Relaxed surfaces of TiIrSi (Pnma)

Miller indices refer to the conventional cell with roughly a = 6.3 Å, b = 3.9 Å, c = 7.2 Å. A slab's termination, or an adsorbate's site, needn't be the most stable one. Unless it was free, the lattice is the bulk crystal's, which may come from another functional.

A (210) slab (12 Ir, 12 Si and 12 Ti atoms), relaxed in RPBE:
36
Lattice="7.2779 0 0 0 10.028 0 0 0 21.0521" pbc="T T F"
Si 0.844 0.338 7.375
Si 2.795 5.352 7.375
Ti 2.275 2.712 7.798
Ti 1.363 7.726 7.798
Ir 0.553 4.884 8.049
Ir 3.086 9.898 8.049
Ir 6.882 2.161 8.296
Ir 4.035 7.175 8.296
Si 4.571 1.681 8.593
Ti 5.029 4.366 8.608
Si 6.346 6.695 8.593
Ti 5.888 9.38 8.608
Si 0.819 3.392 9.903
Si 2.82 8.406 9.903
Ti 1.366 0.688 10.081
Ti 2.273 5.702 10.081
Ir 3.129 2.811 10.331
Ir 0.51 7.825 10.331
Ir 4.149 0.215 10.722
Ir 6.768 5.229 10.722
Ti 5.912 2.338 10.971
Ti 5.005 7.352 10.971
Si 4.458 4.648 11.149
Si 6.459 9.662 11.149
Ti 1.39 3.675 12.444
Ti 2.249 8.689 12.444
Si 2.707 1.345 12.459
Si 0.932 6.359 12.459
Ir 0.396 0.865 12.756
Ir 3.243 5.879 12.756
Ir 4.192 3.156 13.003
Ir 6.725 8.17 13.003
Ti 5.002 0.314 13.254
Ti 5.914 5.328 13.254
Si 6.433 2.688 13.678
Si 4.483 7.702 13.678

A (210) slab with S added as an adsorbate (12 Ir, 1 S, 12 Si and 12 Ti atoms), relaxed in RPBE with the first 18 atoms held:
37
Lattice="7.2779 0 0 0 10.028 0 0 0 21.0521" pbc="T T F"
Si 0.844 0.338 6.125
Si 2.795 5.352 6.125
Ti 2.275 2.712 6.548
Ti 1.363 7.726 6.548
Ir 0.553 4.884 6.799
Ir 3.086 9.898 6.799
Ir 6.882 2.161 7.046
Ir 4.035 7.175 7.046
Si 4.571 1.681 7.343
Si 6.346 6.695 7.343
Ti 5.029 4.366 7.358
Ti 5.888 9.38 7.358
Si 0.819 3.392 8.653
Si 2.82 8.406 8.653
Ti 1.366 0.688 8.831
Ti 2.273 5.702 8.831
Ir 3.129 2.811 9.081
Ir 0.51 7.825 9.081
Ir 4.135 0.199 9.485
Ir 6.784 5.23 9.46
Ti 5.9 2.344 9.733
Ti 5.033 7.37 9.784
Si 4.479 4.655 9.882
Si 6.442 9.671 9.906
Si 2.704 1.396 11.154
Ti 1.364 3.698 11.219
Si 0.956 6.363 11.224
Ti 2.199 8.738 11.258
Ir 0.39 0.899 11.473
Ir 3.278 5.88 11.482
Ir 4.199 3.171 11.738
Ir 6.716 8.156 11.738
Ti 5.995 5.243 11.996
Ti 5.001 0.387 12.076
Si 6.439 2.69 12.46
Si 4.607 7.514 12.586
S 3.418 9.158 13.443

A (210) slab with S added as an adsorbate (12 Ir, 1 S, 12 Si and 12 Ti atoms), relaxed in RPBE with the first 18 atoms held:
37
Lattice="7.2779 0 0 0 10.028 0 0 0 21.0521" pbc="T T F"
Si 0.844 0.338 6.125
Si 2.795 5.352 6.125
Ti 2.275 2.712 6.548
Ti 1.363 7.726 6.548
Ir 0.553 4.884 6.799
Ir 3.086 9.898 6.799
Ir 6.882 2.161 7.046
Ir 4.035 7.175 7.046
Si 4.571 1.681 7.343
Si 6.346 6.695 7.343
Ti 5.029 4.366 7.358
Ti 5.888 9.38 7.358
Si 0.819 3.392 8.653
Si 2.82 8.406 8.653
Ti 1.366 0.688 8.831
Ti 2.273 5.702 8.831
Ir 3.129 2.811 9.081
Ir 0.51 7.825 9.081
Ir 4.137 0.213 9.458
Ir 6.741 5.21 9.48
Ti 5.916 2.329 9.673
Ti 4.989 7.329 9.688
Si 6.434 9.649 9.891
Si 4.42 4.647 9.954
Si 2.68 1.321 11.167
Si 0.923 6.397 11.155
Ti 2.275 8.672 11.191
Ti 1.349 3.686 11.311
Ir 0.368 0.885 11.473
Ir 3.222 5.897 11.634
Ir 4.121 3.147 11.834
Ir 6.742 8.198 11.756
Ti 4.973 0.345 11.993
Ti 5.958 5.343 12.001
Si 6.385 2.686 12.391
Si 4.513 7.741 12.398
S 2.627 4.27 13.276

A (112) slab (12 Ir, 12 Si and 12 Ti atoms), relaxed in RPBE:
36
Lattice="7.4191 0 0 -3.3289 9.8453 0 0 0 20.9936" pbc="T T F"
Si -0.49 4.755 7.371
Si 2.395 2.233 7.536
Ir 0.903 6.766 7.685
Ir 1.482 0.128 8.039
Ti 4.425 3.957 7.987
Ti 3.04 8.93 7.972
Ir 4.524 1.279 8.23
Ti -0.349 2.235 8.346
Si 3.196 6.292 8.411
Ti -1.689 7.009 8.426
Si 0.317 8.906 8.365
Ir 1.704 4.253 8.509
Ir -0.965 4.599 9.816
Si 0.265 0.138 9.996
Si 5 2.657 10.153
Ti 1.11 6.744 10.156
Ti 2.45 1.815 10.276
Ir 3.702 7.72 10.455
Ir -0.896 8.823 10.538
Ti 3.686 4.883 10.718
Si 1.135 4.041 10.841
Ti 1.696 9.8 10.837
Si -1.549 6.559 10.998
Ir -0.319 2.099 11.178
Ir 4.431 2.445 12.484
Si 2.939 0.406 12.583
Ti -0.935 4.463 12.647
Si 2.489 7.637 12.628
Ti -2.924 9.534 12.568
Ir 1.611 5.419 12.763
Ti 1.71 2.741 13.007
Ir 4.653 6.57 12.955
Ti -0.233 7.613 13.021
Ir 1.904 9.777 13.309
Si 3.741 4.465 13.457
Si 6.625 1.942 13.623

A (112) slab with S added as an adsorbate (12 Ir, 1 S, 12 Si and 12 Ti atoms), relaxed in RPBE with the first 18 atoms held:
37
Lattice="7.4191 0 0 -3.3289 9.8453 0 0 0 20.9936" pbc="T T F"
Si -0.49 4.755 6.121
Si 2.395 2.233 6.286
Ir 0.903 6.766 6.435
Ti 4.425 3.957 6.737
Ti 3.04 8.93 6.722
Ir 1.482 0.128 6.789
Ir 4.524 1.279 6.98
Ti -0.349 2.235 7.096
Si 0.317 8.906 7.115
Si 3.196 6.292 7.161
Ti -1.689 7.009 7.176
Ir 1.704 4.253 7.259
Ir -0.965 4.599 8.566
Si 0.265 0.138 8.746
Si 5 2.657 8.903
Ti 1.11 6.744 8.906
Ti 2.45 1.815 9.026
Ir 3.702 7.72 9.205
Ir -0.914 8.805 9.292
Ti 3.689 4.874 9.469
Si 1.139 4.048 9.589
Ti 1.712 9.81 9.566
Si -1.56 6.555 9.793
Ir -0.313 2.104 9.92
Si 2.939 0.478 11.241
Ir 4.455 2.443 11.222
Si 2.464 7.63 11.317
Ti -0.912 4.472 11.399
Ir 1.623 5.411 11.517
Ti -2.908 9.474 11.453
Ir 4.557 6.516 11.731
Ti 1.683 2.724 11.751
Ti -0.154 7.765 11.818
Ir 1.852 9.754 12.033
Si 3.732 4.411 12.218
Si 6.61 1.922 12.354
S -1.986 8.143 13.263
